Relaxed structures from a DFT study of the etch step *RuOF + *F → RuOF2(g) (the Ru is an adatom, and takes F from the terrace) on Ru(0001) with 1.0 F per nm² on its terrace

They can include metastable forms and reference structures, such as a clean host or a free molecule. Learned potentials proposed many of the starting structures, and made any amorphous part.

A slab (2 F, 1 O and 65 Ru atoms), relaxed in r2SCAN+rVV10 with the first 32 atoms held:
68
Lattice="10.788 0 0 -5.394 9.3427 0 0 0 22.5" pbc="T T F"
Ru 0 1.557 6
Ru 2.697 1.557 6
Ru 5.394 1.557 6
Ru 8.091 1.557 6
Ru -1.348 3.893 6
Ru 1.349 3.893 6
Ru 4.046 3.893 6
Ru 6.743 3.893 6
Ru -2.697 6.229 6
Ru 0 6.229 6
Ru 2.697 6.229 6
Ru 5.394 6.229 6
Ru -4.045 8.564 6
Ru -1.348 8.564 6
Ru 1.349 8.564 6
Ru 4.046 8.564 6
Ru 1.349 0.779 8.126
Ru 4.045 0.779 8.126
Ru 6.743 0.779 8.126
Ru 9.44 0.779 8.126
Ru 0 3.114 8.126
Ru 2.697 3.114 8.126
Ru 5.394 3.114 8.126
Ru 8.091 3.114 8.126
Ru -1.348 5.45 8.126
Ru 1.349 5.45 8.126
Ru 4.046 5.45 8.126
Ru 6.743 5.45 8.126
Ru -2.697 7.786 8.126
Ru 0 7.786 8.126
Ru 2.697 7.786 8.126
Ru 5.394 7.786 8.126
Ru -1.348 3.886 10.232
Ru 1.332 3.9 10.228
Ru 4.044 3.9 10.249
Ru 6.749 3.896 10.213
Ru -2.689 6.244 10.248
Ru -0.003 1.559 10.252
Ru 2.695 1.554 10.259
Ru 5.393 1.552 10.255
Ru 8.082 1.555 10.266
Ru -0.007 6.234 10.273
Ru 2.707 6.222 10.265
Ru 5.372 6.226 10.285
Ru -4.051 8.558 10.257
Ru -1.35 8.564 10.271
Ru 1.343 8.563 10.261
Ru 4.046 8.56 10.255
Ru 1.316 0.769 12.304
Ru 6.763 0.764 12.307
Ru 9.44 0.767 12.299
Ru 2.533 3.044 12.334
Ru 5.525 3.039 12.319
Ru 0.038 3.099 12.293
Ru 8.065 3.13 12.301
Ru -1.365 5.422 12.304
Ru 1.32 5.473 12.299
Ru 6.787 5.467 12.285
Ru -2.712 7.81 12.295
Ru 0.015 7.782 12.301
Ru 2.691 7.787 12.305
Ru 5.384 7.8 12.308
Ru 4.037 0.77 12.376
Ru 4.036 5.521 12.437
F -2.682 4.69 13.946
Ru 4.056 3.388 14.097
O 4.059 5.207 14.362
F 4.042 1.395 14.513

A slab (2 F, 1 O and 65 Ru atoms), relaxed in r2SCAN+rVV10 with the first 32 atoms held:
68
Lattice="10.788 0 0 -5.394 9.3427 0 0 0 22.5" pbc="T T F"
Ru 0 1.557 6
Ru 2.697 1.557 6
Ru 5.394 1.557 6
Ru 8.091 1.557 6
Ru -1.348 3.893 6
Ru 1.349 3.893 6
Ru 4.046 3.893 6
Ru 6.743 3.893 6
Ru -2.697 6.229 6
Ru 0 6.229 6
Ru 2.697 6.229 6
Ru 5.394 6.229 6
Ru -4.045 8.564 6
Ru -1.348 8.564 6
Ru 1.349 8.564 6
Ru 4.046 8.564 6
Ru 1.349 0.779 8.126
Ru 4.045 0.779 8.126
Ru 6.743 0.779 8.126
Ru 9.44 0.779 8.126
Ru 0 3.114 8.126
Ru 2.697 3.114 8.126
Ru 5.394 3.114 8.126
Ru 8.091 3.114 8.126
Ru -1.348 5.45 8.126
Ru 1.349 5.45 8.126
Ru 4.046 5.45 8.126
Ru 6.743 5.45 8.126
Ru -2.697 7.786 8.126
Ru 0 7.786 8.126
Ru 2.697 7.786 8.126
Ru 5.394 7.786 8.126
Ru -1.347 3.883 10.245
Ru 1.335 3.892 10.235
Ru 6.744 3.888 10.222
Ru -2.691 6.24 10.245
Ru -0.001 1.561 10.251
Ru 2.695 1.565 10.259
Ru 5.394 1.565 10.255
Ru 8.082 1.556 10.266
Ru 4.044 3.898 10.252
Ru -0.006 6.229 10.271
Ru 2.699 6.227 10.256
Ru 5.381 6.231 10.274
Ru -4.051 8.56 10.257
Ru -1.351 8.557 10.258
Ru 1.342 8.565 10.26
Ru 4.046 8.564 10.253
Ru 4.039 0.746 12.313
Ru 1.336 0.768 12.309
Ru 6.743 0.76 12.311
Ru 9.442 0.771 12.3
Ru 0.048 3.095 12.299
Ru 8.059 3.127 12.307
Ru -1.365 5.425 12.307
Ru 1.325 5.468 12.296
Ru 6.782 5.461 12.282
Ru -2.708 7.816 12.294
Ru 0.011 7.789 12.3
Ru 2.683 7.796 12.297
Ru 5.392 7.808 12.3
Ru 2.582 3.043 12.381
Ru 5.473 3.04 12.37
Ru 4.037 5.527 12.372
F -2.696 4.682 13.94
Ru 4.052 3.463 14.202
O 4.058 5.276 14.311
F 4.046 2.128 15.499

A slab (2 F, 1 O and 65 Ru atoms), relaxed in r2SCAN+rVV10 with the first 32 atoms held:
68
Lattice="10.788 0 0 -5.394 9.3427 0 0 0 22.5" pbc="T T F"
Ru 0 1.557 6
Ru 2.697 1.557 6
Ru 5.394 1.557 6
Ru 8.091 1.557 6
Ru -1.348 3.893 6
Ru 1.349 3.893 6
Ru 4.046 3.893 6
Ru 6.743 3.893 6
Ru -2.697 6.229 6
Ru 0 6.229 6
Ru 2.697 6.229 6
Ru 5.394 6.229 6
Ru -4.045 8.564 6
Ru -1.348 8.564 6
Ru 1.349 8.564 6
Ru 4.046 8.564 6
Ru 1.349 0.779 8.126
Ru 4.045 0.779 8.126
Ru 6.743 0.779 8.126
Ru 9.44 0.779 8.126
Ru 0 3.114 8.126
Ru 2.697 3.114 8.126
Ru 5.394 3.114 8.126
Ru 8.091 3.114 8.126
Ru -1.348 5.45 8.126
Ru 1.349 5.45 8.126
Ru 4.046 5.45 8.126
Ru 6.743 5.45 8.126
Ru -2.697 7.786 8.126
Ru 0 7.786 8.126
Ru 2.697 7.786 8.126
Ru 5.394 7.786 8.126
Ru 2.699 1.553 10.234
Ru -1.352 3.912 10.242
Ru 4.057 3.905 10.234
Ru 6.743 3.895 10.249
Ru -0.003 6.233 10.248
Ru -1.342 8.566 10.241
Ru 1.343 8.567 10.249
Ru -0.005 1.572 10.272
Ru 5.392 1.566 10.257
Ru 8.093 1.555 10.255
Ru 1.338 3.891 10.258
Ru -2.707 6.239 10.266
Ru 2.686 6.219 10.261
Ru 5.396 6.239 10.26
Ru -4.046 8.564 10.255
Ru 4.054 8.567 10.26
Ru 9.394 0.75 12.3
Ru 4.041 0.765 12.315
Ru 6.743 0.781 12.292
Ru 2.852 3.077 12.341
Ru 5.426 3.129 12.303
Ru 8.092 3.123 12.294
Ru 6.744 5.438 12.298
Ru -1.367 5.461 12.297
Ru 4.067 5.488 12.312
Ru 0.048 7.738 12.297
Ru -2.686 7.83 12.308
Ru 2.685 7.775 12.301
Ru 5.362 7.781 12.303
Ru 1.322 0.828 12.38
Ru -0.094 3.099 12.388
Ru 1.343 5.521 12.362
O 0.635 2.145 13.958
F -2.46 9.228 13.972
Ru 1.67 3.75 14.174
F 2.438 4.658 15.607

A slab (2 F, 1 O and 65 Ru atoms, net moment 0.5 μB), relaxed in r2SCAN+rVV10 with the first 32 atoms held:
68
Lattice="10.788 0 0 -5.394 9.3427 0 0 0 22.5" pbc="T T F"
Ru 0 1.557 6
Ru 2.697 1.557 6
Ru 5.394 1.557 6
Ru 8.091 1.557 6
Ru -1.348 3.893 6
Ru 1.349 3.893 6
Ru 4.046 3.893 6
Ru 6.743 3.893 6
Ru -2.697 6.229 6
Ru 0 6.229 6
Ru 2.697 6.229 6
Ru 5.394 6.229 6
Ru -4.045 8.564 6
Ru -1.348 8.564 6
Ru 1.349 8.564 6
Ru 4.046 8.564 6
Ru 1.349 0.779 8.126
Ru 4.045 0.779 8.126
Ru 6.743 0.779 8.126
Ru 9.44 0.779 8.126
Ru 0 3.114 8.126
Ru 2.697 3.114 8.126
Ru 5.394 3.114 8.126
Ru 8.091 3.114 8.126
Ru -1.348 5.45 8.126
Ru 1.349 5.45 8.126
Ru 4.046 5.45 8.126
Ru 6.743 5.45 8.126
Ru -2.697 7.786 8.126
Ru 0 7.786 8.126
Ru 2.697 7.786 8.126
Ru 5.394 7.786 8.126
Ru -1.347 3.884 10.244
Ru 1.336 3.893 10.235
Ru 4.044 3.896 10.249
Ru 6.744 3.889 10.222
Ru -2.691 6.24 10.246
Ru -0.003 1.561 10.25
Ru 2.694 1.562 10.257
Ru 5.394 1.562 10.253
Ru 8.083 1.555 10.265
Ru -0.006 6.23 10.272
Ru 2.7 6.226 10.259
Ru 5.38 6.23 10.277
Ru -4.051 8.56 10.257
Ru -1.351 8.558 10.259
Ru 1.343 8.564 10.26
Ru 4.047 8.565 10.254
Ru 1.338 0.771 12.307
Ru 4.039 0.752 12.313
Ru 6.74 0.764 12.308
Ru 9.441 0.771 12.3
Ru 0.048 3.097 12.298
Ru 8.06 3.129 12.304
Ru -1.365 5.425 12.307
Ru 1.323 5.469 12.297
Ru 6.783 5.461 12.283
Ru -2.708 7.817 12.295
Ru 0.012 7.79 12.301
Ru 2.682 7.799 12.298
Ru 5.393 7.811 12.301
Ru 2.587 3.049 12.368
Ru 5.467 3.045 12.358
Ru 4.036 5.517 12.368
F -2.699 4.681 13.94
Ru 4.053 3.495 14.232
O 4.053 5.302 14.325
F 4.052 2.13 15.497

A molecule (2 F, 1 O and 1 Ru atoms), relaxed in r2SCAN+rVV10:
4
pbc="F F F"
Ru -0.026 0.156 0.006
O -0.286 1.752 0.082
F -0.151 -1.069 1.378
F 0.463 -0.839 -1.467

A molecule (2 F, 1 O and 1 Ru atoms, net moment 2 μB), relaxed in r2SCAN+rVV10:
4
pbc="F F F"
Ru 0.016 -0.001 0.001
O 1.661 -0.053 0.187
F -0.782 1.642 -0.134
F -0.895 -1.588 -0.054

A slab (2 F, 1 O and 65 Ru atoms, net moment 0.9 μB), relaxed in r2SCAN+rVV10 with the first 32 atoms held:
68
Lattice="10.788 0 0 -5.394 9.3427 0 0 0 22.5" pbc="T T F"
Ru 0 1.557 6
Ru 2.697 1.557 6
Ru 5.394 1.557 6
Ru 8.091 1.557 6
Ru -1.348 3.893 6
Ru 1.349 3.893 6
Ru 4.046 3.893 6
Ru 6.743 3.893 6
Ru -2.697 6.229 6
Ru 0 6.229 6
Ru 2.697 6.229 6
Ru 5.394 6.229 6
Ru -4.045 8.564 6
Ru -1.348 8.564 6
Ru 1.349 8.564 6
Ru 4.046 8.564 6
Ru 1.349 0.779 8.126
Ru 4.045 0.779 8.126
Ru 6.743 0.779 8.126
Ru 9.44 0.779 8.126
Ru 0 3.114 8.126
Ru 2.697 3.114 8.126
Ru 5.394 3.114 8.126
Ru 8.091 3.114 8.126
Ru -1.348 5.45 8.126
Ru 1.349 5.45 8.126
Ru 4.046 5.45 8.126
Ru 6.743 5.45 8.126
Ru -2.697 7.786 8.126
Ru 0 7.786 8.126
Ru 2.697 7.786 8.126
Ru 5.394 7.786 8.126
Ru 2.692 1.548 10.238
Ru 4.039 3.896 10.246
Ru 5.399 6.237 10.238
Ru -0.001 1.56 10.255
Ru 5.394 1.57 10.259
Ru 8.087 1.56 10.253
Ru -1.353 3.895 10.258
Ru 1.341 3.897 10.255
Ru 6.731 3.886 10.259
Ru -2.693 6.232 10.262
Ru -0.014 6.236 10.256
Ru 2.69 6.233 10.255
Ru -4.054 8.569 10.251
Ru -1.349 8.559 10.262
Ru 1.344 8.567 10.258
Ru 4.043 8.563 10.255
Ru 4.048 0.737 12.297
Ru 1.352 0.79 12.301
Ru 6.744 0.766 12.303
Ru 9.437 0.78 12.303
Ru 2.592 3.046 12.337
Ru -0.021 3.092 12.302
Ru 8.102 3.119 12.303
Ru 1.349 5.45 12.34
Ru -1.368 5.452 12.298
Ru 6.78 5.468 12.297
Ru 4.052 5.575 12.337
Ru -2.709 7.792 12.302
Ru -0.012 7.801 12.298
Ru 2.706 7.815 12.301
Ru 5.386 7.777 12.301
Ru 5.422 3.098 12.366
Ru 3.696 4.094 14.218
O 5.291 3.171 14.297
F 1.827 5.173 14.322
F 3.46 4.233 16.071

A slab (2 F, 1 O and 65 Ru atoms), relaxed in r2SCAN+rVV10 with the first 32 atoms held:
68
Lattice="10.788 0 0 -5.394 9.3427 0 0 0 22.5" pbc="T T F"
Ru 0 1.557 6
Ru 2.697 1.557 6
Ru 5.394 1.557 6
Ru 8.091 1.557 6
Ru -1.348 3.893 6
Ru 1.349 3.893 6
Ru 4.046 3.893 6
Ru 6.743 3.893 6
Ru -2.697 6.229 6
Ru 0 6.229 6
Ru 2.697 6.229 6
Ru 5.394 6.229 6
Ru -4.045 8.564 6
Ru -1.348 8.564 6
Ru 1.349 8.564 6
Ru 4.046 8.564 6
Ru 1.349 0.779 8.126
Ru 4.045 0.779 8.126
Ru 6.743 0.779 8.126
Ru 9.44 0.779 8.126
Ru 0 3.114 8.126
Ru 2.697 3.114 8.126
Ru 5.394 3.114 8.126
Ru 8.091 3.114 8.126
Ru -1.348 5.45 8.126
Ru 1.349 5.45 8.126
Ru 4.046 5.45 8.126
Ru 6.743 5.45 8.126
Ru -2.697 7.786 8.126
Ru 0 7.786 8.126
Ru 2.697 7.786 8.126
Ru 5.394 7.786 8.126
Ru 2.705 1.552 10.245
Ru 4.04 3.889 10.248
Ru 2.67 6.239 10.239
Ru 5.422 6.242 10.234
Ru 1.345 8.569 10.25
Ru 0.002 1.563 10.257
Ru 5.387 1.559 10.257
Ru 8.085 1.558 10.252
Ru -1.346 3.903 10.263
Ru 1.363 3.888 10.254
Ru 6.735 3.896 10.264
Ru -2.688 6.23 10.264
Ru -0.003 6.227 10.257
Ru -4.047 8.572 10.252
Ru -1.347 8.553 10.261
Ru 4.045 8.562 10.251
Ru 4.031 0.743 12.299
Ru 1.357 0.789 12.301
Ru 6.72 0.806 12.304
Ru 9.432 0.774 12.296
Ru -0.034 3.099 12.304
Ru 5.451 3.059 12.343
Ru 8.087 3.083 12.297
Ru -1.346 5.449 12.308
Ru 4.058 5.631 12.289
Ru -2.69 7.799 12.301
Ru 0.015 7.765 12.3
Ru 2.689 7.817 12.304
Ru 5.404 7.826 12.298
Ru 2.66 3.074 12.401
Ru 1.373 5.415 12.396
Ru 6.754 5.424 12.355
O 2.134 4.19 13.944
Ru 4.095 4.354 14.139
F 6.155 4.936 14.324
F 4.028 4.777 15.956

A slab (2 F, 1 O and 65 Ru atoms), relaxed in r2SCAN+rVV10 with the first 32 atoms held:
68
Lattice="10.788 0 0 -5.394 9.3427 0 0 0 22.5" pbc="T T F"
Ru 0 1.557 6
Ru 2.697 1.557 6
Ru 5.394 1.557 6
Ru 8.091 1.557 6
Ru -1.348 3.893 6
Ru 1.349 3.893 6
Ru 4.046 3.893 6
Ru 6.743 3.893 6
Ru -2.697 6.229 6
Ru 0 6.229 6
Ru 2.697 6.229 6
Ru 5.394 6.229 6
Ru -4.045 8.564 6
Ru -1.348 8.564 6
Ru 1.349 8.564 6
Ru 4.046 8.564 6
Ru 1.349 0.779 8.126
Ru 4.045 0.779 8.126
Ru 6.743 0.779 8.126
Ru 9.44 0.779 8.126
Ru 0 3.114 8.126
Ru 2.697 3.114 8.126
Ru 5.394 3.114 8.126
Ru 8.091 3.114 8.126
Ru -1.348 5.45 8.126
Ru 1.349 5.45 8.126
Ru 4.046 5.45 8.126
Ru 6.743 5.45 8.126
Ru -2.697 7.786 8.126
Ru 0 7.786 8.126
Ru 2.697 7.786 8.126
Ru 5.394 7.786 8.126
Ru 5.387 1.549 10.244
Ru 0.002 1.556 10.245
Ru 6.736 3.897 10.234
Ru -2.697 6.234 10.245
Ru 2.682 6.234 10.243
Ru 1.35 8.568 10.249
Ru 4.038 8.559 10.248
Ru 2.698 1.566 10.273
Ru 8.086 1.562 10.254
Ru -1.352 3.896 10.264
Ru 1.361 3.885 10.263
Ru 4.045 3.882 10.267
Ru -0.01 6.233 10.257
Ru 5.399 6.234 10.255
Ru -4.051 8.568 10.257
Ru -1.357 8.562 10.26
Ru 1.343 0.771 12.302
Ru 4.049 0.759 12.3
Ru 6.737 0.772 12.299
Ru 9.437 0.775 12.293
Ru -0.016 3.112 12.29
Ru 8.111 3.102 12.298
Ru -1.34 5.453 12.295
Ru 1.281 5.475 12.297
Ru -2.72 7.761 12.299
Ru -0.01 7.798 12.299
Ru 2.686 7.799 12.306
Ru 5.381 7.809 12.308
Ru 5.485 3.046 12.373
Ru 2.614 3.078 12.402
Ru 6.712 5.46 12.374
Ru 4.015 5.583 12.351
O 6.119 4.23 13.889
Ru 4.164 4.14 14.156
F 2.198 3.599 14.411
F 4.261 4.54 15.981
